Relaxed structures: amorphous Al61La39 oxide

A learned potential made each cell by melting and quenching, and DFT then relaxed it at 0 K.

A cell of the glass, with its volume free (Al25La15O60), relaxed in r2SCAN+rVV10:
100
Lattice="11.1198 0 0 0 11.1198 0 0 0 11.1198" pbc="T T T"
Al 5.697 2.257 0.439
O 7.433 1.823 0.488
O 2.874 7.114 0.534
O 5.352 6.452 0.595
La 2.517 9.593 0.566
Al 10.671 4.195 0.676
Al 8.397 6.059 0.835
O 0.466 5.716 0.886
Al 8.347 0.412 1.013
O 2.531 2.253 1.153
Al 5.802 10.29 1.152
O 4.889 0.7 1.253
Al 5.645 4.81 1.271
La 0.266 1.138 1.562
O 4.777 9.015 1.718
Al 4.096 6.832 1.77
O 7.265 5.209 1.908
O 7.367 10.326 1.866
O 5.636 3.101 2.085
O 9.368 6.734 2.169
Al 3.546 1.4 2.278
O 10.576 3.402 2.277
O 9.212 0.949 2.441
O 4.203 5.125 2.434
Al 11.09 6.622 2.37
O 0.842 8.117 2.589
O 2.432 11.099 2.631
La 7.866 2.836 3.042
O 3.838 7.476 3.438
Al 4.991 8.791 3.47
Al 4.689 3.795 3.556
O 0.514 5.499 3.651
O 3.912 2.195 3.832
Al 10.719 4.019 3.938
Al 0.295 8.953 4.017
La 8.374 10.262 4.01
O 10.831 10.587 4.014
La 7.95 6.298 4.128
O 6.505 8.235 4.114
O 4.436 10.21 4.317
Al 2.718 10.626 4.314
O 6.252 4.232 4.436
O 9.082 4.369 4.375
O 7.243 1.106 4.461
La 2.388 6.233 4.737
O 10.221 7.908 4.777
O 1.844 9.116 4.951
O 3.887 4.53 5.168
O 0.106 2.962 5.271
O 2.221 0.631 5.521
La 5.58 0.648 5.885
Al 5.504 4.409 6.024
O 7.284 10.023 6.062
La 11.08 0.54 6.247
La 2.774 2.747 6.395
O 8.225 7.147 6.486
Al 9.772 7.998 6.498
O 1.161 4.938 6.724
La 5.956 8.171 6.709
Al 2.297 8.944 6.656
O 9.784 9.735 6.782
O 5.368 2.857 6.877
Al 11.054 3.686 6.945
O 2.394 7.247 6.939
O 5.873 5.797 6.963
O 3.885 9.628 7.002
Al 8.14 10.482 7.59
O 10.765 7.255 7.749
O 0.773 2.347 7.773
Al 1.129 6.326 7.812
O 1.444 10.013 7.796
O 9.197 0.77 7.943
O 9.68 4.138 7.877
O 3.389 1.192 8.036
O 6.422 11.089 8.074
Al 3.061 10.651 8.242
La 8.128 5.743 8.457
Al 5.403 3.06 8.746
O 3.799 3.884 8.686
O 8.282 9.198 8.832
O 7.038 3.743 8.867
O 5.955 7.629 8.971
O 1.768 5.966 9.401
La 10.619 9.806 9.444
La 8.995 2.435 9.523
Al 5.451 11.053 9.498
La 4.341 5.961 9.642
O 3.873 10.244 9.738
O 5.288 1.644 9.891
La 2.24 2.334 9.949
Al 7.124 8.504 9.957
O 6.349 9.994 10.628
O 1.28 0.105 10.668
O 8.028 7.216 10.71
O 0.72 8.36 10.688
O 0.042 2.847 10.81
O 5.27 3.927 10.896
Al 1.335 6.753 10.886
O 9.601 0.179 10.973
O 9.173 4.733 11.056
